Relaxed structures: MgHf4Se8

In MgHf4Se8, one Hf atom in 8 (site 1 of 2) was replaced by Zr or W. All runs used one cell of 26 atoms, in which the atoms and the lattice relaxed.

MgHf4Se8 (R-3m), relaxed in r2SCAN (VASP):
{"group": "R-3m", "cell": {"a": 7.444, "c": 19.553}, "sites": [["Hf", "3b", 0, 0, 0.5], ["Hf", "9d", 0, 0.5, 0.5], ["Mg", "3a", 0, 0, 0], ["Se", "6c", 0, 0, 0.2468], ["Se", "18h", 0.0015, 0.5007, 0.2491]]}

MgHf4Se8 (R-3m), relaxed in PBEsol (GPAW):
{"group": "R-3m", "cell": {"a": 7.346, "c": 19.432}, "sites": [["Hf", "3b", 0, 0, 0.5], ["Hf", "9d", 0, 0.5, 0.5], ["Mg", "3a", 0, 0, 0], ["Se", "6c", 0, 0, 0.2487], ["Se", "18h", 0.0039, 0.502, 0.2506]]}

Zr substituting for Hf (site 1 of 2) in MgHf4Se8 (R-3m), 1 in 8, relaxed in r2SCAN (VASP):
{"group": "R-3m", "cell": {"a": 7.461, "c": 39.175}, "sites": [["Hf", "3a", 0, 0, 0], ["Hf", "9d", 0, 0.5, 0.5], ["Hf", "9e", 0, 0.5, 0], ["Mg", "6c", 0, 0, 0.2496], ["Se", "6c", 0, 0, 0.1268], ["Se", "6c", 0, 0, 0.3732], ["Se", "18h", 0.0013, 0.5007, 0.6256], ["Se", "18h", 0.002, 0.501, 0.8748], ["Zr", "3b", 0, 0, 0.5]]}

Zr substituting for Hf (site 1 of 2) in MgHf4Se8 (R-3m), 1 in 8, relaxed in PBEsol (GPAW):
{"group": "R-3m", "cell": {"a": 7.354, "c": 38.904}, "sites": [["Hf", "3b", 0, 0, 0.5], ["Hf", "9d", 0, 0.5, 0.5], ["Hf", "9e", 0, 0.5, 0], ["Mg", "6c", 0, 0, 0.2502], ["Se", "6c", 0, 0, 0.1257], ["Se", "6c", 0, 0, 0.3743], ["Se", "18h", 0.0017, 0.5009, 0.6246], ["Se", "18h", 0.0038, 0.5019, 0.1248], ["Zr", "3a", 0, 0, 0]]}

W substituting for Hf (site 1 of 2) in MgHf4Se8 (R-3m), 1 in 8, relaxed in r2SCAN (VASP) (doubtful: two programs disagree under PBEsol):
26
Lattice="-3.6973 6.4039 0 3.7015 6.4063 -0.0119 0.0194 -4.2581 -13.0462" pbc="T T T"
Se 0.086 -2.06 -11.384
Se -1.753 1.124 -11.384
Se 1.938 1.132 -11.394
Se 0.087 4.333 -11.355
Hf 0.11 0.077 -9.774
Hf -1.755 3.269 -9.774
Hf 1.941 3.262 -9.783
Hf 0.087 6.473 -9.783
Se 0.098 2.202 -8.162
Se -1.753 5.408 -8.162
Se 1.959 5.413 -8.177
Se 0.097 8.608 -8.21
Mg 0.202 4.399 -6.309
Se -1.894 3.189 -5.097
Se -0.21 -0.108 -4.805
Se 1.811 3.048 -4.702
Se -0.163 6.468 -4.702
Hf -0.389 2.056 -3.262
Hf -2.123 5.059 -3.262
Hf 1.645 5.232 -3.247
W 0.261 8.702 -3.214
Se -1.888 7.461 -1.911
Se -0.175 4.182 -1.673
Se 1.652 7.367 -1.541
Se -0.2 10.575 -1.541
Mg -3.494 6.535 -0.198

W substituting for Hf (site 1 of 2) in MgHf4Se8 (R-3m), 1 in 8, relaxed in PBEsol (GPAW) (doubtful: two programs disagree under PBEsol):
26
Lattice="-3.644 6.3116 0 3.655 6.318 0.0066 -0.0155 -4.2167 -12.8957" pbc="T T T"
Se 0.094 -2.01 -11.295
Se -1.705 1.107 -11.295
Se 1.915 1.119 -11.295
Se 0.102 4.28 -11.263
Hf 0.114 0.079 -9.656
Hf -1.721 3.227 -9.664
Hf 1.928 3.227 -9.656
Hf 0.103 6.388 -9.656
Se 0.107 8.49 -8.054
Se 0.101 2.164 -8.021
Se -1.731 5.336 -8.021
Se 1.954 5.349 -8.025
Mg 0.178 4.323 -6.255
Se -1.932 3.105 -5.057
Se -0.239 -0.125 -4.798
Se 1.766 2.957 -4.653
Se -0.212 6.382 -4.653
Hf -0.405 2.002 -3.219
Hf -2.124 4.979 -3.219
Hf 1.597 5.143 -3.19
W 0.2 8.544 -3.167
Se -1.859 7.356 -1.882
Se -0.211 4.099 -1.599
Se 1.569 7.249 -1.471
Se -0.237 10.377 -1.471
Mg -3.471 6.424 -0.163
